Relaxed surfaces of Mn4Si2Cr (P4/nmm)

Miller indices refer to the conventional cell with roughly a = 3.7 Å, c = 13.1 Å. A slab's termination, or an adsorbate's site, needn't be the most stable one. Unless it was free, the lattice is the bulk crystal's, which may come from another functional.

A (001) slab (4 Cr, 16 Mn and 8 Si atoms), relaxed in RPBE:
28
Lattice="3.661 0 0 0 3.661 0 0 0 38.5657" pbc="T T F"
Cr 1.831 0 7.268
Si 0 1.831 7.495
Mn 0 0 9.152
Mn 1.831 1.831 9.152
Si 1.831 0 10.914
Mn 0 1.831 10.931
Mn 0 0 12.692
Mn 1.831 1.831 12.692
Mn 1.831 0 14.466
Si 0 1.831 14.464
Mn 0 0 16.229
Mn 1.831 1.831 16.229
Si 1.831 0 17.844
Cr 0 1.831 18.238
Cr 1.831 0 20.328
Si 0 1.831 20.722
Mn 0 0 22.336
Mn 1.831 1.831 22.336
Si 1.831 0 24.102
Mn 0 1.831 24.1
Mn 0 0 25.874
Mn 1.831 1.831 25.874
Mn 1.831 0 27.635
Si 0 1.831 27.652
Mn 0 0 29.414
Mn 1.831 1.831 29.414
Si 1.831 0 31.07
Cr 0 1.831 31.298

A (001) slab with C added as an adsorbate (1 C, 16 Cr, 64 Mn and 32 Si atoms, net moment 1.7 μB), relaxed in RPBE with the first 56 atoms held:
113
Lattice="7.322 0 0 0 7.322 0 0 0 38.5657" pbc="T T F"
Cr 1.831 0 6.018
Cr 5.492 0 6.018
Cr 1.831 3.661 6.018
Cr 5.492 3.661 6.018
Si 0 1.831 6.245
Si 3.661 1.831 6.245
Si 0 5.492 6.245
Si 3.661 5.492 6.245
Mn 0 0 7.902
Mn 3.661 0 7.902
Mn 1.831 1.831 7.902
Mn 5.492 1.831 7.902
Mn 0 3.661 7.902
Mn 3.661 3.661 7.902
Mn 1.831 5.492 7.902
Mn 5.492 5.492 7.902
Si 1.831 0 9.664
Si 5.492 0 9.664
Mn 0 1.831 9.681
Mn 3.661 1.831 9.681
Si 1.831 3.661 9.664
Si 5.492 3.661 9.664
Mn 0 5.492 9.681
Mn 3.661 5.492 9.681
Mn 0 0 11.442
Mn 3.661 0 11.442
Mn 1.831 1.831 11.442
Mn 5.492 1.831 11.442
Mn 0 3.661 11.442
Mn 3.661 3.661 11.442
Mn 1.831 5.492 11.442
Mn 5.492 5.492 11.442
Mn 1.831 0 13.216
Mn 5.492 0 13.216
Si 0 1.831 13.214
Si 3.661 1.831 13.214
Mn 1.831 3.661 13.216
Mn 5.492 3.661 13.216
Si 0 5.492 13.214
Si 3.661 5.492 13.214
Mn 0 0 14.979
Mn 3.661 0 14.979
Mn 1.831 1.831 14.979
Mn 5.492 1.831 14.979
Mn 0 3.661 14.979
Mn 3.661 3.661 14.979
Mn 1.831 5.492 14.979
Mn 5.492 5.492 14.979
Si 1.831 0 16.594
Si 5.492 0 16.594
Si 1.831 3.661 16.594
Si 5.492 3.661 16.594
Cr 0 1.831 16.988
Cr 3.661 1.831 16.988
Cr 0 5.492 16.988
Cr 3.661 5.492 16.988
Cr 1.83 0 19.078
Cr 5.492 0 19.078
Cr 1.83 3.661 19.078
Cr 5.492 3.661 19.078
Si 0 1.83 19.474
Si 3.661 1.832 19.473
Si 0 5.492 19.474
Si 3.661 5.49 19.473
Mn 0 0 21.093
Mn 3.661 0 21.084
Mn 1.831 1.83 21.089
Mn 5.491 1.83 21.089
Mn 0 3.661 21.088
Mn 3.661 3.661 21.09
Mn 1.831 5.492 21.089
Mn 5.491 5.492 21.089
Si 1.835 0 22.857
Si 5.487 0 22.857
Mn 0 1.831 22.855
Mn 3.661 1.827 22.856
Si 1.83 3.661 22.855
Si 5.492 3.661 22.855
Mn 0 5.491 22.855
Mn 3.661 5.495 22.856
Mn 0 0 24.62
Mn 3.661 0 24.646
Mn 1.829 1.829 24.629
Mn 5.493 1.829 24.629
Mn 0 3.661 24.631
Mn 3.661 3.661 24.618
Mn 1.829 5.493 24.629
Mn 5.493 5.493 24.629
Mn 1.817 0 26.404
Mn 5.505 0 26.404
Si 0 1.819 26.408
Si 3.661 1.84 26.403
Mn 1.832 3.661 26.396
Mn 5.49 3.661 26.396
Si 0 5.503 26.408
Si 3.661 5.482 26.403
Mn 3.661 0 28.144
Mn 0 3.661 28.139
Mn 0 0 28.221
Mn 1.821 1.83 28.188
Mn 5.501 1.83 28.188
Mn 3.661 3.661 28.173
Mn 1.821 5.492 28.188
Mn 5.501 5.492 28.188
Si 1.876 3.661 29.846
Si 5.446 3.661 29.846
Si 1.847 0 29.916
Si 5.475 0 29.916
Cr 3.661 1.777 30.083
Cr 0 1.969 30.091
Cr 0 5.353 30.091
Cr 3.661 5.546 30.083
C 0 0 30.374

A (001) slab with O added as an adsorbate (16 Cr, 64 Mn, 1 O and 32 Si atoms), relaxed in RPBE with the first 56 atoms held:
113
Lattice="7.322 0 0 0 7.322 0 0 0 38.5657" pbc="T T F"
Cr 1.831 0 6.018
Cr 5.492 0 6.018
Cr 1.831 3.661 6.018
Cr 5.492 3.661 6.018
Si 0 1.831 6.245
Si 3.661 1.831 6.245
Si 0 5.492 6.245
Si 3.661 5.492 6.245
Mn 0 0 7.902
Mn 3.661 0 7.902
Mn 1.831 1.831 7.902
Mn 5.492 1.831 7.902
Mn 0 3.661 7.902
Mn 3.661 3.661 7.902
Mn 1.831 5.492 7.902
Mn 5.492 5.492 7.902
Si 1.831 0 9.664
Si 5.492 0 9.664
Mn 0 1.831 9.681
Mn 3.661 1.831 9.681
Si 1.831 3.661 9.664
Si 5.492 3.661 9.664
Mn 0 5.492 9.681
Mn 3.661 5.492 9.681
Mn 0 0 11.442
Mn 3.661 0 11.442
Mn 1.831 1.831 11.442
Mn 5.492 1.831 11.442
Mn 0 3.661 11.442
Mn 3.661 3.661 11.442
Mn 1.831 5.492 11.442
Mn 5.492 5.492 11.442
Mn 1.831 0 13.216
Mn 5.492 0 13.216
Si 0 1.831 13.214
Si 3.661 1.831 13.214
Mn 1.831 3.661 13.216
Mn 5.492 3.661 13.216
Si 0 5.492 13.214
Si 3.661 5.492 13.214
Mn 0 0 14.979
Mn 3.661 0 14.979
Mn 1.831 1.831 14.979
Mn 5.492 1.831 14.979
Mn 0 3.661 14.979
Mn 3.661 3.661 14.979
Mn 1.831 5.492 14.979
Mn 5.492 5.492 14.979
Si 1.831 0 16.594
Si 5.492 0 16.594
Si 1.831 3.661 16.594
Si 5.492 3.661 16.594
Cr 0 1.831 16.988
Cr 3.661 1.831 16.988
Cr 0 5.492 16.988
Cr 3.661 5.492 16.988
Cr 1.846 0 19.077
Cr 5.509 0 19.077
Cr 1.848 3.661 19.077
Cr 5.507 3.661 19.077
Si 0.017 1.832 19.473
Si 3.678 1.828 19.474
Si 0.017 5.49 19.473
Si 3.678 5.494 19.474
Mn 0.018 0 21.085
Mn 3.68 0 21.091
Mn 1.849 1.83 21.088
Mn 5.51 1.83 21.088
Mn 0.018 3.661 21.09
Mn 3.68 3.661 21.086
Mn 1.849 5.492 21.088
Mn 5.51 5.492 21.088
Si 1.847 0 22.855
Si 5.515 0 22.854
Mn 0.022 1.827 22.853
Mn 3.68 1.831 22.85
Si 1.852 3.661 22.852
Si 5.511 3.661 22.852
Mn 0.022 5.496 22.853
Mn 3.68 5.491 22.85
Mn 0.021 0 24.643
Mn 3.679 0 24.617
Mn 1.855 1.831 24.629
Mn 5.511 1.83 24.626
Mn 0.025 3.661 24.614
Mn 3.682 3.661 24.63
Mn 1.855 5.491 24.629
Mn 5.511 5.492 24.626
Mn 1.863 0 26.404
Mn 5.493 0 26.386
Si 0.031 1.845 26.395
Si 3.681 1.828 26.412
Mn 1.856 3.661 26.4
Mn 5.525 3.661 26.382
Si 0.031 5.477 26.395
Si 3.681 5.494 26.412
Mn 7.311 0 28.101
Mn 3.69 0 28.188
Mn 1.849 1.847 28.194
Mn 5.531 1.843 28.165
Mn 0.041 3.661 28.178
Mn 3.703 3.661 28.171
Mn 1.849 5.475 28.194
Mn 5.531 5.479 28.165
Si 1.909 0 29.7
Si 5.426 0 29.804
Si 1.8 3.661 29.865
Si 5.664 3.661 29.855
Cr 3.771 2.004 30.065
Cr 3.771 5.318 30.065
Cr 7.312 1.666 30.166
Cr 7.312 5.656 30.166
O 0.988 0 31.115

A (001) slab (16 Cr, 64 Mn and 32 Si atoms), relaxed in RPBE with the first 56 atoms held:
112
Lattice="7.322 0 0 0 7.322 0 0 0 38.5657" pbc="T T F"
Cr 1.831 0 6.018
Cr 5.492 0 6.018
Cr 1.831 3.661 6.018
Cr 5.492 3.661 6.018
Si 0 1.831 6.245
Si 3.661 1.831 6.245
Si 0 5.492 6.245
Si 3.661 5.492 6.245
Mn 0 0 7.902
Mn 3.661 0 7.902
Mn 1.831 1.831 7.902
Mn 5.492 1.831 7.902
Mn 0 3.661 7.902
Mn 3.661 3.661 7.902
Mn 1.831 5.492 7.902
Mn 5.492 5.492 7.902
Si 1.831 0 9.664
Si 5.492 0 9.664
Mn 0 1.831 9.681
Mn 3.661 1.831 9.681
Si 1.831 3.661 9.664
Si 5.492 3.661 9.664
Mn 0 5.492 9.681
Mn 3.661 5.492 9.681
Mn 0 0 11.442
Mn 3.661 0 11.442
Mn 1.831 1.831 11.442
Mn 5.492 1.831 11.442
Mn 0 3.661 11.442
Mn 3.661 3.661 11.442
Mn 1.831 5.492 11.442
Mn 5.492 5.492 11.442
Mn 1.831 0 13.216
Mn 5.492 0 13.216
Si 0 1.831 13.214
Si 3.661 1.831 13.214
Mn 1.831 3.661 13.216
Mn 5.492 3.661 13.216
Si 0 5.492 13.214
Si 3.661 5.492 13.214
Mn 0 0 14.979
Mn 3.661 0 14.979
Mn 1.831 1.831 14.979
Mn 5.492 1.831 14.979
Mn 0 3.661 14.979
Mn 3.661 3.661 14.979
Mn 1.831 5.492 14.979
Mn 5.492 5.492 14.979
Si 1.831 0 16.594
Si 5.492 0 16.594
Si 1.831 3.661 16.594
Si 5.492 3.661 16.594
Cr 0 1.831 16.988
Cr 3.661 1.831 16.988
Cr 0 5.492 16.988
Cr 3.661 5.492 16.988
Cr 1.807 0 19.077
Cr 5.468 0 19.077
Cr 1.807 3.661 19.077
Cr 5.468 3.661 19.077
Si 3.636 1.83 19.473
Si 7.297 1.831 19.473
Si 3.636 5.492 19.473
Si 7.297 5.491 19.473
Mn 3.632 0 21.089
Mn 7.293 0 21.089
Mn 1.803 1.831 21.089
Mn 5.464 1.831 21.089
Mn 3.632 3.661 21.089
Mn 7.293 3.661 21.089
Mn 1.803 5.492 21.089
Mn 5.464 5.491 21.089
Si 1.798 0 22.855
Si 5.459 0 22.855
Mn 3.628 1.831 22.853
Mn 7.289 1.831 22.854
Si 1.798 3.661 22.855
Si 5.459 3.661 22.855
Mn 3.628 5.491 22.853
Mn 7.289 5.491 22.854
Mn 3.626 0 24.627
Mn 7.287 0 24.628
Mn 1.795 1.83 24.627
Mn 5.457 1.83 24.628
Mn 3.626 3.661 24.627
Mn 7.287 3.661 24.628
Mn 1.795 5.492 24.627
Mn 5.457 5.492 24.628
Mn 1.794 0 26.39
Mn 5.455 0 26.39
Si 3.625 1.83 26.406
Si 7.286 1.831 26.405
Mn 1.794 3.661 26.389
Mn 5.455 3.661 26.389
Si 3.625 5.492 26.406
Si 7.286 5.491 26.405
Mn 3.627 0 28.169
Mn 7.287 0 28.171
Mn 1.793 1.831 28.172
Mn 5.456 1.83 28.17
Mn 3.626 3.661 28.171
Mn 7.287 3.661 28.17
Mn 1.793 5.491 28.172
Mn 5.456 5.492 28.17
Si 1.799 0 29.826
Si 5.457 0 29.826
Si 1.795 3.661 29.828
Si 5.462 3.661 29.826
Cr 3.632 1.833 30.066
Cr 7.289 1.826 30.068
Cr 3.632 5.489 30.066
Cr 7.289 5.496 30.068
